Relaxed crystal structures

GdIBr (P63mc), relaxed in r2SCAN+rVV10:
{"group": "P6_3mc", "cell": {"a": 3.976, "c": 14.522}, "sites": [["Gd", "2b", "1/3", "2/3", 0.25], ["I", "2b", "1/3", "2/3", 0.894], ["Br", "2b", "1/3", "2/3", 0.6232]]}

ScIBr (R3m), relaxed in r2SCAN+rVV10:
{"group": "R3m", "cell": {"a": 3.803, "c": 21.126}, "sites": [["Sc", "3a", 0, 0, 0], ["I", "3a", 0, 0, 0.7587], ["Br", "3a", 0, 0, 0.586]]}

GdHBr (R3m), relaxed in r2SCAN+rVV10:
{"group": "R3m", "cell": {"a": 3.717, "c": 15.299}, "sites": [["Gd", "3a", 0, 0, 0], ["Br", "3a", 0, 0, 0.8027], ["H", "3a", 0, 0, 0.6199]]}

GdIBr (R3m), relaxed in r2SCAN:
{"group": "R3m", "cell": {"a": 4.011, "c": 22.593}, "sites": [["Gd", "3a", 0, 0, 0], ["I", "3a", 0, 0, 0.7592], ["Br", "3a", 0, 0, 0.5854]]}
